Relaxed structures: Cmc21 Si2N2O(100) on P4/mmm Ca3BN3(110)

3 cells of Si2N2O(100) on 2 of Ca3BN3(110), with [001] along [1-10]; the film is strained by +3.4% and −1.6% in the plane and −0.1% along its normal. The learned potential PET-MAD placed the film on the substrate, for up to three pairs of terminations. DFT then relaxed up to 6 Å on each side of the interface, with the rest of the substrate held and the rest of the film rigid, and the same atoms of each slab alone.

The interface (18 B, 54 Ca, 114 N, 30 O and 60 Si atoms), relaxed in r2SCAN+rVV10:
276
Lattice="5.0128 0 0 0 16.1975 0 0 0 57.6" pbc="T T F"
Ca 2.508 2.194 6.815
B 0 4.04 6.823
Ca 2.509 5.897 6.816
Ca 2.508 10.293 6.815
B 0 12.139 6.823
Ca 2.509 13.996 6.816
N 5.007 2.688 6.871
N 0.003 5.391 6.879
N 2.503 8.093 6.926
N 5.007 10.787 6.871
N 0.003 13.49 6.879
N 2.503 16.192 6.926
Ca 0.003 8.097 6.952
Ca 0.003 16.195 6.952
Ca 0 2.271 9.327
N 2.504 2.705 9.337
B 2.507 4.05 9.331
N 2.509 5.395 9.341
Ca 0.002 5.825 9.328
N 0 8.097 9.339
Ca 0 10.369 9.327
N 2.504 10.804 9.337
B 2.507 12.149 9.331
N 2.509 13.494 9.341
Ca 0.002 13.924 9.328
N 0 16.196 9.339
Ca 2.507 8.096 9.373
Ca 2.507 16.195 9.373
Ca 0 0 11.838
N 2.506 0 11.838
Ca 2.506 2.25 11.838
N 0 2.703 11.838
B 0 4.049 11.838
N 0 5.396 11.838
Ca 2.506 5.848 11.838
Ca 0 8.099 11.838
N 2.506 8.099 11.838
Ca 2.506 10.349 11.838
N 0 10.802 11.838
B 0 12.148 11.838
N 0 13.494 11.838
Ca 2.506 13.947 11.838
N 0 0 14.344
Ca 2.506 0 14.344
Ca 0 2.25 14.344
N 2.506 2.703 14.344
B 2.506 4.049 14.344
N 2.506 5.396 14.344
Ca 0 5.848 14.344
N 0 8.099 14.344
Ca 2.506 8.099 14.344
Ca 0 10.349 14.344
N 2.506 10.802 14.344
B 2.506 12.148 14.344
N 2.506 13.494 14.344
Ca 0 13.947 14.344
Ca 0 0 16.85
N 2.506 0 16.85
Ca 2.506 2.25 16.85
N 0 2.703 16.85
B 0 4.049 16.85
N 0 5.396 16.85
Ca 2.506 5.848 16.85
Ca 0 8.099 16.85
N 2.506 8.099 16.85
Ca 2.506 10.349 16.85
N 0 10.802 16.85
B 0 12.148 16.85
N 0 13.494 16.85
Ca 2.506 13.947 16.85
N 0 0 19.357
Ca 2.506 0 19.357
Ca 0 2.25 19.357
N 2.506 2.703 19.357
B 2.506 4.049 19.357
N 2.506 5.396 19.357
Ca 0 5.848 19.357
N 0 8.099 19.357
Ca 2.506 8.099 19.357
Ca 0 10.349 19.357
N 2.506 10.802 19.357
B 2.506 12.148 19.357
N 2.506 13.494 19.357
Ca 0 13.947 19.357
Ca 0 0 21.863
N 2.506 0 21.863
Ca 2.506 2.25 21.863
N 0 2.703 21.863
B 0 4.049 21.863
N 0 5.396 21.863
Ca 2.506 5.848 21.863
Ca 0 8.099 21.863
N 2.506 8.099 21.863
Ca 2.506 10.349 21.863
N 0 10.802 21.863
B 0 12.148 21.863
N 0 13.494 21.863
Ca 2.506 13.947 21.863
N 2.464 13.52 24.154
N 2.455 5.261 24.305
Ca 2.501 8.143 24.311
N 5.004 8.058 24.266
N 2.467 10.823 24.298
B 2.478 12.181 24.28
Ca 2.563 16.109 24.276
N 2.598 2.568 24.372
B 2.529 3.914 24.353
Ca 4.969 5.789 24.403
Ca 4.976 10.384 24.375
Ca 0.074 2.24 24.462
Ca 0.006 13.888 24.499
N 0.101 16.19 24.656
N 2.648 7.965 26.561
N 4.536 13.126 26.585
N 4.934 10.497 26.688
B 4.781 11.833 26.728
N 0.194 2.708 26.778
B 0.078 4.05 26.839
N 4.899 5.386 26.781
Ca 2.454 5.741 26.886
Ca 0.047 8.112 26.914
Ca 2.424 10.27 27.05
Ca 0.387 0.207 27.107
Ca 2.807 2.486 27.324
Ca 3.353 14.08 28.214
N 3.414 0.466 28.27
O 1.876 4.125 28.65
O 1.078 14.68 28.573
O 1.268 9.069 28.684
Si 3.431 0.396 29.94
Si 1.205 4.199 30.092
Si 0.999 9.592 30.141
Si 3.466 11.286 30.072
Si 0.945 14.985 30.141
N 4.449 4.318 30.511
N 4.301 9.781 30.518
N 4.238 15.102 30.494
N 1.776 0.253 30.562
Si 3.58 5.74 30.619
N 1.768 11.079 30.564
N 1.909 5.724 30.676
N 4.329 1.594 30.97
N 1.854 2.958 31.093
N 4.385 7.106 31.093
N 4.28 12.447 31.138
N 1.782 13.776 31.097
N 1.818 8.453 31.237
Si 0.995 1.464 31.437
Si 3.557 3.024 31.438
Si 1.068 6.98 31.535
Si 3.51 8.633 31.475
Si 0.969 12.294 31.473
Si 3.466 13.942 31.496
O 1.161 1.204 33.039
O 3.751 3.44 33.011
O 1.194 6.514 33.07
O 3.793 8.856 33.054
O 1.207 11.97 33.054
O 3.712 14.305 33.056
Si 0.999 1.52 34.621
Si 3.507 3.139 34.618
Si 0.999 6.919 34.621
Si 3.507 8.538 34.618
Si 0.999 12.319 34.621
Si 3.507 13.938 34.618
N 4.313 1.654 34.985
N 1.809 3.006 34.986
N 4.313 7.054 34.985
N 1.809 8.405 34.986
N 4.313 12.453 34.985
N 1.809 13.804 34.986
N 1.806 0.304 35.546
N 4.312 4.355 35.539
N 1.806 5.704 35.546
N 4.312 9.755 35.539
N 1.806 11.103 35.546
N 4.312 15.154 35.539
Si 3.504 0.439 35.905
Si 0.996 4.22 35.906
Si 3.504 5.838 35.905
Si 0.996 9.619 35.906
Si 3.504 11.237 35.905
Si 0.996 15.018 35.906
O 3.727 0.768 37.478
O 1.218 3.89 37.478
O 3.727 6.168 37.478
O 1.218 9.289 37.478
O 3.727 11.567 37.478
O 1.218 14.688 37.478
Si 3.507 0.44 39.051
Si 0.999 4.22 39.054
Si 3.507 5.839 39.051
Si 0.999 9.619 39.054
Si 3.507 11.238 39.051
Si 0.999 15.018 39.054
N 1.809 0.306 39.418
N 4.313 4.354 39.418
N 1.809 5.706 39.418
N 4.313 9.753 39.418
N 1.809 11.105 39.418
N 4.313 15.152 39.418
N 4.312 1.656 39.971
N 1.806 3.004 39.979
N 4.312 7.055 39.971
N 1.806 8.403 39.979
N 4.312 12.454 39.971
N 1.806 13.802 39.979
Si 0.996 1.52 40.338
Si 3.504 3.138 40.338
Si 0.996 6.92 40.338
Si 3.504 8.538 40.338
Si 0.996 12.319 40.338
Si 3.504 13.937 40.338
O 1.218 1.191 41.91
O 3.727 3.468 41.91
O 1.218 6.59 41.91
O 3.727 8.867 41.91
O 1.218 11.989 41.91
O 3.727 14.266 41.91
Si 0.999 1.52 43.486
Si 3.507 3.139 43.484
Si 0.999 6.919 43.486
Si 3.507 8.538 43.484
Si 0.999 12.319 43.486
Si 3.507 13.938 43.484
N 4.313 1.654 43.851
N 1.809 3.006 43.851
N 4.313 7.054 43.851
N 1.809 8.405 43.851
N 4.313 12.453 43.851
N 1.809 13.804 43.851
N 1.806 0.304 44.412
N 4.312 4.355 44.404
N 1.806 5.704 44.412
N 4.312 9.755 44.404
N 1.806 11.103 44.412
N 4.312 15.154 44.404
Si 3.504 0.439 44.77
Si 0.996 4.22 44.771
Si 3.504 5.838 44.77
Si 0.996 9.619 44.771
Si 3.504 11.237 44.77
Si 0.996 15.018 44.771
O 3.687 0.774 46.347
O 1.238 3.901 46.345
O 3.687 6.173 46.347
O 1.238 9.3 46.345
O 3.687 11.572 46.347
O 1.238 14.699 46.345
Si 3.542 0.383 47.917
Si 0.989 4.19 47.926
Si 3.542 5.782 47.917
Si 0.989 9.589 47.926
Si 3.542 11.181 47.917
Si 0.989 14.989 47.926
N 4.32 4.307 48.237
N 4.32 9.707 48.237
N 4.32 15.106 48.237
N 1.838 0.261 48.324
N 1.838 5.66 48.324
N 1.838 11.059 48.324
Si 0.983 1.586 48.838
N 4.342 1.632 48.798
N 1.844 2.991 48.822
Si 0.983 6.985 48.838
N 4.342 7.031 48.798
N 1.844 8.39 48.822
Si 0.983 12.385 48.838
N 4.342 12.43 48.798
N 1.844 13.789 48.822
Si 3.571 3.172 49.397
Si 3.571 8.572 49.397
Si 3.571 13.971 49.397
O 3.772 3.436 50.88
O 3.772 8.835 50.88
O 3.772 14.234 50.88

The strained slab of Cmc21 Si2N2O(100) alone (60 N, 30 O and 60 Si atoms), relaxed in r2SCAN+rVV10:
150
Lattice="5.0128 0 0 0 16.1975 0 0 0 35.84" pbc="T T F"
O 1.248 3.792 6.756
O 1.248 9.191 6.756
O 1.248 14.59 6.756
Si 1.042 4.102 8.224
Si 1.042 9.502 8.224
Si 1.042 14.901 8.224
N 1.812 0.248 8.811
Si 3.466 0.295 8.765
N 4.332 4.295 8.807
N 1.811 5.646 8.812
Si 3.466 5.694 8.765
N 4.332 9.694 8.807
N 1.811 11.046 8.812
Si 3.466 11.094 8.765
N 4.332 15.093 8.807
N 4.328 1.622 9.281
N 4.329 7.021 9.281
N 4.329 12.42 9.281
N 1.793 2.975 9.402
N 1.793 8.375 9.402
N 1.793 13.774 9.402
Si 1.016 1.493 9.698
Si 3.478 3.087 9.688
Si 1.016 6.893 9.698
Si 3.478 8.486 9.688
Si 1.016 12.291 9.698
Si 3.478 13.885 9.688
O 1.16 1.081 11.268
O 3.744 3.368 11.27
O 1.16 6.48 11.268
O 3.744 8.767 11.27
O 1.16 11.88 11.268
O 3.744 14.166 11.27
Si 0.979 1.429 12.843
Si 3.486 3.048 12.84
Si 0.979 6.828 12.843
Si 3.486 8.447 12.84
Si 0.979 12.227 12.843
Si 3.486 13.846 12.84
N 4.292 1.563 13.207
N 1.788 2.914 13.207
N 4.292 6.962 13.207
N 1.788 8.314 13.207
N 4.292 12.361 13.207
N 1.788 13.713 13.207
N 1.785 0.213 13.768
N 4.292 4.264 13.761
N 1.785 5.612 13.768
N 4.292 9.663 13.761
N 1.785 11.011 13.768
N 4.292 15.062 13.761
Si 3.484 0.347 14.127
Si 0.975 4.129 14.127
Si 3.484 5.747 14.127
Si 0.975 9.528 14.127
Si 3.484 11.146 14.127
Si 0.975 14.927 14.127
O 3.707 0.677 15.7
O 1.198 3.799 15.7
O 3.707 6.076 15.7
O 1.198 9.198 15.7
O 3.707 11.475 15.7
O 1.198 14.597 15.7
Si 3.486 0.348 17.273
Si 0.979 4.128 17.276
Si 3.486 5.747 17.273
Si 0.979 9.527 17.276
Si 3.486 11.147 17.273
Si 0.979 14.927 17.276
N 1.788 0.215 17.64
N 4.292 4.262 17.64
N 1.788 5.614 17.64
N 4.292 9.662 17.64
N 1.788 11.013 17.64
N 4.292 15.061 17.64
N 4.292 1.564 18.194
N 1.785 2.913 18.201
N 4.292 6.963 18.194
N 1.785 8.312 18.201
N 4.292 12.363 18.194
N 1.785 13.711 18.201
Si 0.975 1.429 18.56
Si 3.484 3.047 18.56
Si 0.975 6.828 18.56
Si 3.484 8.446 18.56
Si 0.975 12.227 18.56
Si 3.484 13.845 18.56
O 1.198 1.099 20.132
O 3.707 3.376 20.133
O 1.198 6.498 20.132
O 3.707 8.776 20.133
O 1.198 11.897 20.132
O 3.707 14.175 20.133
Si 0.979 1.429 21.708
Si 3.486 3.048 21.706
Si 0.979 6.828 21.708
Si 3.486 8.447 21.706
Si 0.979 12.227 21.708
Si 3.486 13.846 21.706
N 4.292 1.563 22.073
N 1.788 2.914 22.073
N 4.292 6.962 22.073
N 1.788 8.314 22.073
N 4.292 12.361 22.073
N 1.788 13.713 22.073
N 1.785 0.213 22.634
N 4.292 4.264 22.626
N 1.785 5.612 22.634
N 4.292 9.663 22.626
N 1.785 11.011 22.634
N 4.292 15.062 22.626
Si 3.484 0.347 22.992
Si 0.975 4.129 22.993
Si 3.484 5.747 22.992
Si 0.975 9.528 22.993
Si 3.484 11.146 22.992
Si 0.975 14.927 22.993
O 3.667 0.682 24.569
O 1.218 3.81 24.567
O 3.667 6.082 24.569
O 1.218 9.209 24.567
O 3.667 11.481 24.569
O 1.218 14.608 24.567
Si 3.522 0.292 26.139
Si 0.969 4.099 26.148
Si 3.522 5.691 26.139
Si 0.969 9.498 26.148
Si 3.522 11.09 26.139
Si 0.969 14.897 26.148
N 1.818 0.169 26.546
N 4.3 4.216 26.459
N 1.818 5.568 26.546
N 4.3 9.615 26.459
N 1.818 10.967 26.546
N 4.3 15.014 26.459
N 4.321 1.54 27.02
N 1.824 2.9 27.044
N 4.321 6.94 27.02
N 1.824 8.299 27.044
N 4.321 12.339 27.02
N 1.824 13.698 27.044
Si 0.962 1.495 27.06
Si 0.962 6.894 27.06
Si 0.962 12.293 27.06
Si 3.55 3.081 27.619
Si 3.55 8.48 27.619
Si 3.55 13.879 27.619
O 3.752 3.345 29.102
O 3.752 8.744 29.102
O 3.752 14.143 29.102
